Relaxed point defects in SnSi7 (P63mc)

Each is one defect in a periodic cell, named by the atoms that it adds and removes. Nearby atoms may have rearranged, and its site needn't be the most stable one. Unless it was free, the lattice is the bulk crystal's, which may come from another functional.

One Sn vacancy (Si42Sn5, charge +2), relaxed in r2SCAN+rVV10:
47
Lattice="7.839 0 -6.4886 -3.9195 6.7887 -6.4886 3.9195 6.7887 6.4886" pbc="T T T"
Si 3.923 9.002 -9.792
Si 5.88 5.64 -9.698
Si 2.007 5.662 -9.729
Si 2.141 5.711 -7.377
Si 3.925 8.93 -7.385
Si 5.882 5.627 -7.314
Si 5.843 1.166 -6.47
Si 2 7.882 -6.491
Si 5.894 7.856 -6.512
Si 3.962 4.515 -6.446
Si 5.971 1.047 -4.112
Si 3.897 4.626 -4.081
Si -2.032 7.84 -4.067
Si 2.072 7.854 -4.109
Si 5.767 7.87 -4.145
Si 7.848 11.44 -4.106
Si 0.007 4.52 -3.928
Si 7.851 4.523 -3.927
Si 3.93 11.316 -3.894
Si 5.844 5.68 -3.305
Si 3.922 9.014 -3.261
Si 0.02 2.241 -3.224
Sn 3.924 2.241 -3.217
Si 1.97 5.672 -3.219
Sn 0.025 9.071 -3.235
Sn 7.822 9.053 -3.239
Si -0.028 2.138 -0.853
Si 5.763 5.727 -0.915
Si 9.905 5.774 -0.906
Si 3.901 8.9 -0.905
Si 1.846 12.543 -0.885
Si 2.016 5.734 -0.844
Si -0.008 9.096 -0.659
Si 7.784 9.056 -0.669
Si 3.928 2.247 -0.65
Si 3.87 4.538 -0.007
Sn 7.827 4.536 0.024
Si 1.936 7.911 0.03
Si 5.817 7.898 0.001
Sn 3.935 11.303 -0.005
Si 0 11.384 -0.003
Si 1.926 1.159 0.06
Si 3.953 4.657 2.357
Si 2.065 7.892 2.396
Si 5.78 7.86 2.374
Si 2.017 5.683 3.176
Si 5.865 5.685 3.24

One Sn vacancy (Si42Sn5, charge -2), loosely relaxed in r2SCAN+rVV10:
47
Lattice="7.839 0 -6.4886 -3.9195 6.7887 -6.4886 3.9195 6.7887 6.4886" pbc="T T T"
Si 2.016 5.695 -9.751
Si 2.21 5.691 -7.38
Si 3.971 8.93 -7.359
Si 6.302 5.671 -7.308
Si 6.078 1.33 -6.502
Si 4.158 4.596 -6.482
Si 2.021 7.875 -6.468
Si 5.902 7.874 -6.495
Si 7.877 4.57 -4.182
Si 6.045 1.113 -4.127
Si 3.902 4.673 -4.081
Si 2.041 7.787 -4.072
Si 5.784 7.843 -4.112
Si -2.059 7.871 -4.126
Si 7.879 11.455 -4.09
Si -0.029 4.511 -4.034
Si 3.915 11.306 -3.89
Si 7.882 2.312 -3.261
Si 5.893 5.644 -3.252
Si 0.019 2.251 -3.243
Sn 3.947 2.257 -3.234
Si -1.939 5.701 -3.211
Si 9.792 5.661 -3.199
Si 3.908 8.971 -3.244
Sn 7.854 9.048 -3.227
Sn 0.002 9.063 -3.212
Si 1.886 5.588 -3.126
Si 0.227 2.624 -0.853
Si 5.617 5.694 -0.872
Si 3.813 8.774 -0.878
Si 1.857 12.56 -0.903
Si 9.945 5.861 -0.837
Si 1.206 5.203 -0.698
Si 3.953 2.253 -0.637
Si 0.014 9.081 -0.624
Si 7.893 9.087 -0.647
Sn 3.938 11.244 -0.099
Si 1.931 1.174 -0.021
Si 3.617 4.542 -0.011
Sn 7.801 4.579 0.009
Si 1.831 7.635 -0.003
Si 5.84 7.894 -0.017
Si 0.019 11.388 0.019
Si 3.874 4.654 2.363
Si 2.074 7.829 2.383
Si 5.781 7.88 2.351
Si 5.826 5.686 3.21

One Sn vacancy (Si42Sn5, charge -4), loosely relaxed in r2SCAN+rVV10:
47
Lattice="7.839 0 -6.4886 -3.9195 6.7887 -6.4886 3.9195 6.7887 6.4886" pbc="T T T"
Si 2.009 5.684 -9.741
Si 5.889 5.672 -9.643
Si 2.144 5.715 -7.367
Si 3.974 8.888 -7.356
Si 6.289 5.447 -7.219
Si 6.049 1.24 -6.532
Si 4.098 4.617 -6.514
Si 5.903 7.742 -6.523
Si 1.994 7.899 -6.493
Sn 3.941 11.321 -6.493
Si 7.841 4.515 -4.255
Si 6.018 1.091 -4.137
Si 3.916 4.678 -4.113
Si -2.086 7.843 -4.117
Si 2.054 7.807 -4.104
Si 5.786 7.817 -4.132
Si 7.878 11.446 -4.104
Si -0.003 4.527 -3.974
Si 3.921 11.314 -3.901
Si 7.854 2.295 -3.255
Si 5.914 5.616 -3.257
Si 9.759 5.639 -3.266
Si 3.922 8.983 -3.255
Sn 3.927 2.264 -3.233
Sn -0.011 9.049 -3.23
Sn 7.847 9.032 -3.233
Si -0.013 2.265 -3.146
Si 1.955 5.63 -3.149
Si 5.71 5.691 -0.868
Si 9.931 5.784 -0.883
Si 3.865 8.879 -0.872
Si 1.832 12.582 -0.875
Si 0.016 2.746 -0.713
Si 1.507 5.398 -0.723
Si 3.886 2.277 -0.634
Si 0.007 9.021 -0.632
Si 7.865 9.071 -0.634
Sn 3.931 11.329 -0.051
Si 1.814 1.237 -0.025
Si 3.749 4.6 -0.048
Si 1.952 7.733 -0.038
Si 5.847 7.903 -0.003
Si 0.003 11.354 -0.007
Si 3.885 4.655 2.346
Si 2.1 7.846 2.369
Si 5.741 7.891 2.383
Si 5.822 5.684 3.229

One Sn vacancy (Si42Sn5, charge +1, atomic moments summing to 0.4 μB), loosely relaxed in r2SCAN+rVV10:
47
Lattice="7.839 0 -6.4886 -3.9195 6.7887 -6.4886 3.9195 6.7887 6.4886" pbc="T T T"
Si 5.89 5.645 -9.712
Si 2.01 5.674 -9.737
Si 2.143 5.704 -7.382
Si 3.953 8.906 -7.378
Si 5.941 5.556 -7.316
Si 5.909 1.195 -6.486
Si 3.967 4.498 -6.452
Si 5.914 7.808 -6.502
Si 2.01 7.877 -6.486
Sn 3.92 11.319 -6.469
Si 5.989 1.065 -4.123
Si 3.904 4.628 -4.083
Si -2.05 7.854 -4.089
Si 2.065 7.853 -4.107
Si 5.766 7.866 -4.135
Si 7.853 11.434 -4.102
Si 0.007 4.516 -3.967
Si 7.832 4.562 -3.96
Si 3.925 11.318 -3.895
Si 7.843 2.239 -3.281
Si 5.84 5.685 -3.265
Si 3.921 9.013 -3.257
Si 0.01 2.246 -3.23
Sn 3.927 2.237 -3.218
Si 1.968 5.664 -3.231
Sn 7.825 9.047 -3.232
Sn 0.011 9.066 -3.23
Si -0.03 2.401 -0.855
Si 1.974 5.653 -0.854
Si 5.743 5.714 -0.891
Si 9.919 5.786 -0.885
Si 3.897 8.881 -0.9
Si 1.831 12.572 -0.886
Si 7.804 9.032 -0.662
Si 0.001 9.071 -0.657
Si 3.932 2.23 -0.646
Si 1.88 1.203 0.026
Si 3.858 4.517 0.007
Si 1.934 7.854 0.023
Si 5.815 7.887 0.013
Sn 3.917 11.306 -0.035
Si 0.007 11.369 0.004
Si 3.928 4.656 2.37
Si 2.066 7.879 2.391
Si 5.771 7.865 2.381
Si 2 5.686 3.217
Si 5.854 5.684 3.239

One Sn vacancy (Si42Sn5, charge -3, atomic moments summing to 0.4 μB), loosely relaxed in r2SCAN+rVV10:
47
Lattice="7.839 0 -6.4886 -3.9195 6.7887 -6.4886 3.9195 6.7887 6.4886" pbc="T T T"
Si 2.015 5.695 -9.748
Si 5.892 5.693 -9.681
Si 2.177 5.704 -7.374
Si 3.969 8.919 -7.361
Si 6.282 5.603 -7.278
Si 6.073 1.298 -6.522
Si 4.137 4.615 -6.501
Si 5.901 7.835 -6.507
Si 2.012 7.88 -6.475
Si 7.874 4.556 -4.215
Si 6.036 1.11 -4.137
Si 3.905 4.684 -4.096
Si 2.049 7.784 -4.08
Si 5.784 7.834 -4.119
Si -2.065 7.864 -4.124
Si 7.878 11.453 -4.099
Si -0.021 4.516 -4.008
Si 3.92 11.312 -3.896
Si 7.874 2.31 -3.265
Si 5.905 5.632 -3.255
Si 0.007 2.253 -3.207
Sn 3.942 2.267 -3.234
Si 9.783 5.655 -3.225
Si 3.913 8.976 -3.247
Sn 7.852 9.043 -3.231
Sn 0.003 9.056 -3.215
Si 1.908 5.596 -3.12
Si 5.649 5.688 -0.867
Si 9.943 5.828 -0.855
Si 3.829 8.814 -0.871
Si 1.848 12.564 -0.894
Si 0.16 2.648 -0.804
Si 1.26 5.239 -0.669
Si 3.935 2.266 -0.634
Si 0.017 9.057 -0.622
Si 7.887 9.087 -0.643
Sn 3.932 11.28 -0.079
Si 1.901 1.192 -0.026
Si 3.659 4.567 -0.026
Sn 7.827 4.559 0.001
Si 1.878 7.662 -0.018
Si 5.847 7.898 -0.014
Si 0.01 11.376 0.007
Si 3.881 4.653 2.356
Si 2.087 7.837 2.375
Si 5.771 7.887 2.362
Si 5.826 5.686 3.216

One Si vacancy (Si41Sn6, charge +2), loosely relaxed in r2SCAN+rVV10:
47
Lattice="7.839 0 -6.4886 -3.9195 6.7887 -6.4886 3.9195 6.7887 6.4886" pbc="T T T"
Si 1.998 5.706 -9.712
Si 5.812 5.673 -9.719
Si 4.023 9.023 -9.735
Si 2.037 5.729 -7.321
Si 5.738 5.726 -7.343
Si 3.934 8.969 -7.33
Si 1.928 7.966 -6.614
Sn -0.036 4.526 -6.455
Sn 7.801 4.531 -6.462
Si -2.009 7.894 -6.469
Si 5.872 7.914 -6.527
Si 3.888 4.58 -6.443
Si 7.81 11.427 -4.158
Si 6.035 1.089 -4.124
Si 3.804 4.818 -4.07
Si -1.895 7.86 -4.089
Si 5.644 7.908 -4.146
Si -0.088 4.505 -3.88
Si 7.815 4.535 -3.879
Si 3.899 11.355 -3.879
Sn 0.714 8.592 -3.427
Sn 3.92 2.323 -3.275
Si 5.83 5.721 -3.238
Si 1.8 5.803 -3.168
Si 3.799 9.092 -3.21
Sn 7.794 9.052 -3.197
Si 5.788 5.74 -0.856
Si 9.917 5.713 -0.877
Si 1.843 12.519 -0.87
Si -0.005 2.152 -0.843
Si 2.043 5.748 -0.812
Si 3.911 8.929 -0.845
Si 0.074 9.007 -0.774
Si 3.855 2.299 -0.674
Si 7.829 9.073 -0.627
Si 3.92 4.577 -0.008
Sn 7.854 4.56 0.036
Si 5.85 7.913 0.009
Si 9.825 7.898 -0.001
Si 0.004 11.316 -0.05
Si 1.991 7.909 0.092
Si 3.996 4.454 2.373
Si 2.051 7.783 2.437
Si 5.738 7.861 2.381
Si 2.031 5.544 3.257
Si 5.838 5.681 3.25
Si 3.899 9.013 3.287

One Si vacancy (Si41Sn6, charge -2), loosely relaxed in r2SCAN+rVV10:
47
Lattice="7.839 0 -6.4886 -3.9195 6.7887 -6.4886 3.9195 6.7887 6.4886" pbc="T T T"
Si 4.059 9.016 -9.751
Si 1.987 5.711 -9.745
Si 5.833 5.675 -9.73
Si 2.052 5.802 -7.372
Si 3.876 8.891 -7.38
Si 5.745 5.731 -7.344
Sn 7.826 4.538 -6.455
Sn 0.02 4.553 -6.451
Si 3.874 4.596 -6.479
Si -1.926 7.901 -6.482
Si 5.847 7.929 -6.498
Sn 3.912 11.29 -6.489
Si 2.026 7.892 -6.293
Si 6.027 1.113 -4.14
Si 3.761 4.792 -4.097
Si -1.811 7.862 -4.105
Si 5.541 7.924 -4.117
Si 7.818 11.453 -4.144
Si -0.03 4.502 -3.856
Si 7.805 4.542 -3.883
Si 3.896 11.377 -3.902
Sn 0.75 8.632 -3.365
Sn 3.914 2.332 -3.264
Si 5.77 5.722 -3.247
Si 1.794 5.875 -3.219
Sn 7.746 9.049 -3.233
Si 3.613 9.125 -3.216
Si 5.748 5.72 -0.863
Si 9.906 5.689 -0.872
Si 3.892 8.956 -0.85
Si 1.857 12.513 -0.879
Si 0.034 2.139 -0.843
Si 2.058 5.712 -0.846
Si 3.984 2.242 -0.692
Si 0.05 9.007 -0.745
Si 7.828 9.069 -0.647
Si 3.917 4.525 0.022
Si 5.837 7.912 -0.003
Si 9.843 7.893 -0.021
Si 0.019 11.307 -0.034
Si 2.005 7.879 0.084
Si 3.98 4.441 2.414
Si 2.035 7.81 2.441
Si 5.751 7.883 2.367
Si 5.813 5.702 3.224
Si 2.033 5.571 3.25
Si 3.886 9.002 3.275

One Si vacancy (Si41Sn6, charge -4), relaxed in r2SCAN+rVV10:
47
Lattice="7.839 0 -6.4886 -3.9195 6.7887 -6.4886 3.9195 6.7887 6.4886" pbc="T T T"
Si 5.823 5.719 -9.758
Si 3.981 9.019 -9.75
Si 1.99 5.716 -9.748
Si 5.745 5.747 -7.358
Si 2.051 5.819 -7.371
Si 3.864 8.885 -7.368
Si 5.918 1.112 -6.492
Sn 7.825 4.546 -6.456
Si 3.876 4.609 -6.473
Si -1.962 7.914 -6.457
Si 5.865 7.949 -6.498
Sn 3.91 11.288 -6.462
Sn 0.021 4.549 -6.447
Si 1.971 7.923 -6.318
Si 6.02 1.125 -4.125
Si 3.775 4.742 -4.086
Si 5.639 7.92 -4.1
Si -1.88 7.961 -4.064
Si 7.821 11.439 -4.124
Si 7.809 4.544 -3.871
Si 3.922 11.321 -3.858
Si 0.005 4.557 -3.848
Sn 0.793 8.581 -3.531
Sn 3.893 2.304 -3.274
Si 5.775 5.709 -3.247
Si 1.88 5.872 -3.216
Si 3.708 9.023 -3.23
Sn 7.766 9.03 -3.234
Si 0.016 2.144 -0.858
Si 5.742 5.716 -0.854
Si 9.904 5.695 -0.871
Si 3.91 8.946 -0.859
Si 1.842 12.513 -0.862
Si 2.074 5.706 -0.848
Si 0.035 9.012 -0.822
Si 3.948 2.252 -0.702
Si 7.821 9.073 -0.645
Si 5.834 7.908 0.024
Si 0.006 11.283 -0.021
Si 3.909 4.532 0.061
Si 1.99 7.896 0.054
Si 2.052 7.836 2.422
Si 5.739 7.85 2.393
Si 3.928 4.425 2.455
Si 2.038 5.619 3.242
Si 5.801 5.647 3.24
Si 3.888 9.028 3.253

One Si vacancy (Si41Sn6, charge +1, atomic moments summing to 0.4 μB), loosely relaxed in r2SCAN+rVV10:
47
Lattice="7.839 0 -6.4886 -3.9195 6.7887 -6.4886 3.9195 6.7887 6.4886" pbc="T T T"
Si 1.994 5.709 -9.72
Si 5.818 5.682 -9.719
Si 4.027 9.021 -9.735
Si 3.916 8.942 -7.352
Si 5.741 5.734 -7.347
Si 2.046 5.761 -7.346
Sn -0.015 4.537 -6.462
Sn 7.802 4.536 -6.463
Si 3.882 4.589 -6.461
Si -1.989 7.906 -6.475
Si 1.949 7.949 -6.477
Si 5.86 7.923 -6.514
Sn 3.926 11.326 -6.463
Si 7.811 11.434 -4.155
Si 6.032 1.095 -4.139
Si 3.797 4.82 -4.094
Si -1.89 7.863 -4.105
Si 5.62 7.901 -4.137
Si -0.078 4.514 -3.886
Si 7.808 4.532 -3.892
Si 3.895 11.349 -3.892
Sn 0.735 8.589 -3.411
Sn 3.916 2.336 -3.273
Si 5.818 5.716 -3.233
Si 1.808 5.815 -3.161
Si 3.772 9.091 -3.192
Sn 7.781 9.053 -3.204
Si 0.004 2.153 -0.851
Si 5.778 5.731 -0.858
Si 9.914 5.704 -0.875
Si 1.844 12.522 -0.866
Si 2.049 5.744 -0.811
Si 3.91 8.933 -0.837
Si 0.062 9.011 -0.772
Si 3.891 2.282 -0.703
Si 7.826 9.074 -0.632
Si 3.92 4.556 0.001
Si 5.844 7.905 0.012
Si 9.828 7.897 -0.012
Si 0.006 11.313 -0.041
Si 1.984 7.91 0.098
Si 4 4.452 2.377
Si 2.047 7.781 2.442
Si 5.744 7.86 2.373
Si 2.028 5.541 3.258
Si 5.841 5.683 3.255
Si 3.901 9.016 3.279

One Si vacancy (Si41Sn6, charge -1, atomic moments summing to 0.4 μB), loosely relaxed in r2SCAN+rVV10:
47
Lattice="7.839 0 -6.4886 -3.9195 6.7887 -6.4886 3.9195 6.7887 6.4886" pbc="T T T"
Si 1.984 5.702 -9.745
Si 5.833 5.687 -9.723
Si 4.054 9.016 -9.743
Si 2.056 5.804 -7.381
Si 3.865 8.889 -7.372
Si 5.746 5.737 -7.345
Sn 7.818 4.54 -6.464
Sn 0.019 4.559 -6.464
Si 3.874 4.596 -6.487
Si -1.945 7.908 -6.487
Si 5.838 7.933 -6.504
Sn 3.911 11.286 -6.488
Si 1.997 7.885 -6.293
Si 6.035 1.1 -4.147
Si 3.786 4.792 -4.112
Si -1.833 7.869 -4.115
Si 5.552 7.914 -4.126
Si 7.817 11.45 -4.146
Si -0.046 4.519 -3.88
Si 7.807 4.539 -3.892
Si 3.883 11.354 -3.907
Sn 0.757 8.644 -3.373
Sn 3.922 2.333 -3.264
Si 5.788 5.718 -3.244
Si 1.825 5.837 -3.202
Si 3.662 9.104 -3.175
Sn 7.747 9.052 -3.225
Si 0.023 2.146 -0.85
Si 5.758 5.719 -0.864
Si 9.906 5.69 -0.867
Si 1.852 12.516 -0.87
Si 2.061 5.728 -0.835
Si 0.041 9.02 -0.753
Si 3.901 8.95 -0.823
Si 3.974 2.243 -0.7
Si 7.826 9.071 -0.645
Si 3.92 4.527 0.01
Si 5.842 7.903 0.006
Si 9.836 7.895 -0.022
Si 0.013 11.31 -0.029
Si 1.985 7.896 0.094
Si 3.98 4.463 2.397
Si 2.033 7.802 2.445
Si 5.754 7.874 2.37
Si 5.824 5.697 3.24
Si 2.026 5.564 3.259
Si 3.895 9.016 3.271

One Si vacancy (Si41Sn6, charge -3, atomic moments summing to 0.4 μB), relaxed in r2SCAN+rVV10:
47
Lattice="7.839 0 -6.4886 -3.9195 6.7887 -6.4886 3.9195 6.7887 6.4886" pbc="T T T"
Si 1.989 5.713 -9.744
Si 5.831 5.696 -9.74
Si 4.028 9.015 -9.748
Si 2.047 5.813 -7.368
Si 3.867 8.893 -7.367
Si 5.743 5.742 -7.347
Sn 7.822 4.541 -6.454
Si 3.872 4.607 -6.473
Si -1.953 7.909 -6.471
Si 5.856 7.943 -6.497
Sn 3.912 11.294 -6.475
Sn 0.018 4.553 -6.447
Si 1.971 7.922 -6.326
Si 6.029 1.117 -4.129
Si 3.771 4.766 -4.089
Si -1.837 7.909 -4.087
Si 5.596 7.921 -4.106
Si 7.821 11.445 -4.132
Si -0.014 4.526 -3.851
Si 7.809 4.54 -3.876
Si 3.909 11.353 -3.881
Sn 0.811 8.582 -3.49
Sn 3.906 2.319 -3.275
Si 5.776 5.713 -3.244
Si 1.838 5.856 -3.204
Sn 7.759 9.039 -3.232
Si 3.684 9.082 -3.207
Si 0.018 2.142 -0.854
Si 5.743 5.719 -0.858
Si 9.906 5.694 -0.873
Si 1.844 12.513 -0.868
Si 2.065 5.709 -0.839
Si 0.04 9.01 -0.803
Si 3.903 8.952 -0.844
Si 3.948 2.259 -0.709
Si 7.821 9.075 -0.643
Si 3.91 4.534 0.048
Si 5.836 7.908 0.015
Si 9.836 7.899 -0.01
Si 0.008 11.292 -0.028
Si 1.99 7.891 0.066
Si 3.955 4.425 2.439
Si 2.042 7.822 2.429
Si 5.748 7.864 2.383
Si 2.036 5.593 3.243
Si 5.805 5.673 3.234
Si 3.886 9.012 3.261

One interstitial Sn atom (Si42Sn7, charge +2), loosely relaxed in r2SCAN+rVV10:
49
Lattice="7.839 0 -6.4886 -3.9195 6.7887 -6.4886 3.9195 6.7887 6.4886" pbc="T T T"
Si 2.023 5.623 -9.68
Si 5.888 5.669 -9.716
Si 3.977 8.875 -9.656
Si 5.799 5.774 -7.351
Si 2.073 5.762 -7.326
Si 3.962 8.939 -7.294
Si 3.947 4.587 -6.49
Si -1.938 7.912 -6.471
Si 2.025 7.93 -6.453
Sn 3.983 11.346 -6.468
Si 5.965 1.145 -6.442
Sn 0.048 4.55 -6.431
Si 5.9 7.934 -6.443
Si 5.808 3.471 -4.948
Si 6.004 1.028 -4.067
Si 3.829 4.702 -4.086
Si -2.009 7.824 -4.116
Si 2.078 7.919 -4.09
Si 5.771 7.918 -4.092
Si 7.873 11.439 -4.072
Si 0.044 4.56 -3.865
Si 3.979 11.338 -3.891
Sn 8.032 4.611 -3.825
Sn 3.874 2.235 -3.166
Si 0.067 2.281 -3.228
Si 1.944 5.772 -3.193
Si 5.747 5.764 -3.189
Sn 7.863 9.047 -3.186
Sn -0.007 9.074 -3.184
Si 3.936 9.062 -3.217
Si 2.02 12.465 -3.21
Si 0.061 2.136 -0.871
Si 2.176 5.795 -0.851
Si 3.956 8.971 -0.855
Si 5.809 5.731 -0.828
Si 9.998 5.739 -0.787
Si 1.906 12.522 -0.843
Si 3.962 2.296 -0.599
Si 0.036 9.074 -0.619
Si 7.862 9.053 -0.615
Sn 0.088 4.569 -0.148
Si 3.97 4.584 0.046
Si 5.867 7.923 0.012
Si 2.039 7.956 0.026
Si 0.073 11.355 0.054
Si 4.03 4.661 2.406
Si 5.767 7.836 2.367
Si 2.132 7.97 2.385
Si 2.303 5.877 3.368

One interstitial Sn atom (Si42Sn7, charge -2), loosely relaxed in r2SCAN+rVV10:
49
Lattice="7.839 0 -6.4886 -3.9195 6.7887 -6.4886 3.9195 6.7887 6.4886" pbc="T T T"
Si 5.874 5.628 -9.725
Si 3.814 8.921 -9.678
Si 5.654 5.793 -7.39
Si 2.033 5.74 -7.345
Si 3.891 9.007 -7.336
Sn 7.72 4.574 -6.626
Si 1.976 7.939 -6.487
Si 5.826 7.962 -6.509
Si 5.895 1.202 -6.368
Sn -0.027 4.556 -6.432
Si 3.872 4.585 -6.441
Si 7.857 11.414 -6.449
Si 6.388 3.788 -4.327
Si 3.808 4.72 -4.099
Si 2.055 7.867 -4.125
Si 5.759 7.85 -4.134
Si 7.881 11.408 -4.085
Si 5.903 0.934 -4.045
Si -2.073 7.826 -4.017
Si -0.003 4.525 -3.854
Si 4.009 11.254 -3.897
Sn 3.913 2.321 -3.177
Si 1.908 5.734 -3.235
Si 5.739 5.702 -3.216
Si 3.926 8.974 -3.241
Sn 7.845 9.012 -3.21
Sn 0.018 9.103 -3.206
Si 5.932 12.341 -3.215
Si 2.168 12.508 -3.157
Si -0.016 2.143 -0.887
Si 2.036 5.764 -0.887
Si 5.733 5.766 -0.875
Si 3.906 8.953 -0.86
Si 9.927 5.816 -0.761
Si 1.867 12.618 -0.806
Si 3.911 2.353 -0.589
Si -0.006 9.112 -0.627
Si 7.82 9.083 -0.624
Sn 7.824 4.602 0.003
Si 1.978 7.929 0.006
Si 5.839 7.93 0.025
Si 1.927 1.226 0.105
Si 3.887 4.642 0.085
Sn 1.414 3.985 2.115
Si 2.124 7.931 2.369
Si 5.796 7.85 2.382
Si 4.182 4.783 2.455
Si 3.963 9.021 3.243
Si 2.385 5.908 3.424

One interstitial Sn atom (Si42Sn7, charge +1, atomic moments summing to 0.3 μB), loosely relaxed in r2SCAN+rVV10:
49
Lattice="7.839 0 -6.4886 -3.9195 6.7887 -6.4886 3.9195 6.7887 6.4886" pbc="T T T"
Si 2.006 5.627 -9.701
Si 5.879 5.671 -9.712
Si 3.992 8.887 -9.656
Si 2.083 5.765 -7.355
Si 5.78 5.763 -7.353
Si 3.971 8.93 -7.296
Si 3.932 4.577 -6.468
Si -1.929 7.918 -6.47
Si 2.031 7.925 -6.458
Sn 3.975 11.343 -6.482
Si 5.968 1.158 -6.439
Sn 0.057 4.562 -6.438
Si 5.902 7.923 -6.446
Si 5.813 3.413 -4.895
Si 6.026 1.029 -4.057
Si 3.802 4.699 -4.108
Si -2.001 7.824 -4.109
Si 2.09 7.916 -4.093
Si 5.775 7.895 -4.092
Si 7.866 11.438 -4.071
Si 0.038 4.58 -3.865
Si 3.969 11.33 -3.903
Sn 8.051 4.623 -3.802
Sn 3.868 2.237 -3.175
Si 0.071 2.297 -3.229
Si 5.742 5.728 -3.203
Si 1.941 5.775 -3.183
Sn 7.855 9.042 -3.177
Sn 0.005 9.077 -3.188
Si 3.949 9.057 -3.228
Si 2.015 12.46 -3.213
Si 0.068 2.142 -0.873
Si 3.96 8.973 -0.858
Si 5.797 5.728 -0.841
Si 2.145 5.791 -0.839
Si 9.996 5.753 -0.791
Si 1.902 12.526 -0.844
Si 3.974 2.295 -0.606
Si 0.036 9.077 -0.619
Si 7.866 9.066 -0.605
Sn 0.059 4.568 -0.115
Si 3.959 4.588 0.039
Si 5.874 7.917 0.009
Si 2.04 7.957 0.032
Si 0.063 11.363 0.054
Si 4.033 4.663 2.399
Si 5.755 7.828 2.365
Si 2.145 7.993 2.392
Si 2.342 5.905 3.368

One interstitial Sn atom (Si42Sn7, charge -1, atomic moments summing to 0.4 μB), loosely relaxed in r2SCAN+rVV10:
49
Lattice="7.839 0 -6.4886 -3.9195 6.7887 -6.4886 3.9195 6.7887 6.4886" pbc="T T T"
Si 5.865 5.639 -9.724
Si 3.826 8.888 -9.684
Si 5.632 5.813 -7.388
Si 2.04 5.738 -7.332
Si 3.884 9.005 -7.33
Sn 7.703 4.587 -6.667
Si 1.971 7.93 -6.478
Si 5.82 7.971 -6.49
Si 7.856 11.406 -6.455
Si 5.893 1.191 -6.388
Sn -0.018 4.559 -6.421
Si 3.878 4.581 -6.424
Si 6.449 3.826 -4.379
Si 5.897 0.951 -4.05
Si 3.808 4.717 -4.07
Si 2.059 7.859 -4.115
Si 5.76 7.867 -4.12
Si 7.876 11.417 -4.09
Si -2.056 7.832 -4.049
Si 4.014 11.266 -3.894
Si -0.003 4.525 -3.846
Sn 3.898 2.313 -3.178
Si 1.904 5.728 -3.212
Si 5.737 5.717 -3.218
Si 3.92 8.989 -3.228
Sn 7.845 9.026 -3.202
Sn 0.029 9.095 -3.2
Si 5.938 12.354 -3.204
Si 2.167 12.509 -3.157
Si -0.022 2.145 -0.891
Si 2.044 5.774 -0.858
Si 5.734 5.761 -0.867
Si 9.928 5.802 -0.778
Si 3.901 8.959 -0.848
Si 1.873 12.597 -0.807
Si 3.904 2.335 -0.591
Si -0.012 9.108 -0.626
Si 7.821 9.083 -0.619
Sn 7.829 4.605 0.005
Si 1.972 7.94 0.019
Si 5.839 7.931 0.021
Si 1.92 1.214 0.082
Si 3.892 4.625 0.088
Sn 1.428 3.964 2.062
Si 2.11 7.927 2.374
Si 5.793 7.854 2.382
Si 4.189 4.769 2.464
Si 3.952 9.017 3.242
Si 2.371 5.891 3.408

One interstitial Si atom (Si43Sn6, charge +2), relaxed in r2SCAN+rVV10:
49
Lattice="7.839 0 -6.4886 -3.9195 6.7887 -6.4886 3.9195 6.7887 6.4886" pbc="T T T"
Si 3.89 6.782 -8.887
Si 2.066 5.71 -7.379
Si 5.774 5.725 -7.368
Si 3.925 8.939 -7.382
Si 3.926 4.533 -6.502
Si 1.977 7.91 -6.507
Si 5.893 7.933 -6.519
Si 5.779 7.894 -4.154
Si 5.97 1.059 -4.119
Si 3.923 4.645 -4.134
Si 2.059 7.824 -4.144
Si -2.058 7.873 -4.109
Si 7.823 11.418 -4.123
Si 0.077 4.46 -3.952
Si 7.812 4.642 -3.958
Si 3.787 11.242 -3.962
Si 7.826 2.344 -3.297
Si -1.907 5.612 -3.285
Si 1.992 5.657 -3.269
Si 5.829 5.717 -3.279
Si 3.901 8.976 -3.273
Si 5.784 12.376 -3.314
Sn 3.904 2.265 -3.216
Sn 7.859 9.025 -3.225
Sn 0.024 9.073 -3.237
Si 0.017 2.133 -0.888
Si 2.072 5.733 -0.91
Si 5.758 5.744 -0.913
Si 9.905 5.707 -0.89
Si 3.94 8.904 -0.908
Si 1.849 12.524 -0.887
Si 7.858 9.032 -0.659
Si 0.046 9.069 -0.66
Si 3.912 2.281 -0.65
Si 1.935 1.116 -0.002
Sn 0.035 4.52 -0.034
Si 3.92 4.579 -0.026
Sn 7.815 4.56 -0.037
Si 2.019 7.899 -0.018
Si 5.871 7.907 -0.017
Si 9.856 7.885 -0.02
Sn 3.893 11.283 -0.032
Si 0.007 11.366 -0.017
Si 3.884 4.664 2.339
Si 5.797 7.844 2.344
Si 2.083 7.862 2.348
Si 1.977 5.686 3.23
Si 5.797 5.676 3.231
Si 3.95 8.984 3.228

One interstitial Si atom (Si43Sn6, charge -2), loosely relaxed in r2SCAN+rVV10:
49
Lattice="7.839 0 -6.4886 -3.9195 6.7887 -6.4886 3.9195 6.7887 6.4886" pbc="T T T"
Si 5.867 5.615 -9.721
Si 3.93 9.014 -9.707
Si 2.062 5.752 -7.35
Si 5.73 5.755 -7.372
Si 3.911 9.016 -7.353
Sn 7.817 4.557 -6.508
Si 1.989 7.949 -6.495
Si 5.829 7.946 -6.51
Si 7.848 11.4 -6.462
Si 5.899 1.174 -6.407
Sn -0.006 4.562 -6.449
Si 3.91 4.593 -6.444
Si 6.475 3.88 -4.281
Si 5.976 1.017 -4.061
Si 3.823 4.713 -4.094
Si 2.045 7.857 -4.122
Si 5.742 7.884 -4.133
Si 7.857 11.426 -4.091
Si -2.048 7.812 -4.029
Si -0.032 4.49 -3.869
Si 3.977 11.287 -3.874
Sn 3.928 2.311 -3.184
Si 1.894 5.709 -3.239
Si 5.713 5.753 -3.195
Si 3.909 8.988 -3.236
Sn 7.836 9.031 -3.218
Sn 0.001 9.104 -3.225
Si 5.92 12.402 -3.226
Si 2.085 12.499 -3.176
Si -0.017 2.156 -0.874
Si 2.061 5.77 -0.89
Si 5.741 5.771 -0.852
Si 3.908 8.954 -0.855
Si 9.913 5.782 -0.814
Si 1.863 12.595 -0.814
Si 3.905 2.337 -0.598
Si -0.006 9.1 -0.638
Si 7.828 9.087 -0.624
Sn 7.828 4.596 0.03
Si 1.98 7.93 0.011
Si 5.841 7.939 0.034
Si 1.923 1.204 0.094
Si 3.892 4.631 0.071
Si 1.359 3.903 2.15
Si 4.087 4.76 2.435
Si 2.084 7.858 2.379
Si 5.802 7.862 2.392
Si 2.168 5.73 3.321
Si 3.932 8.978 3.251
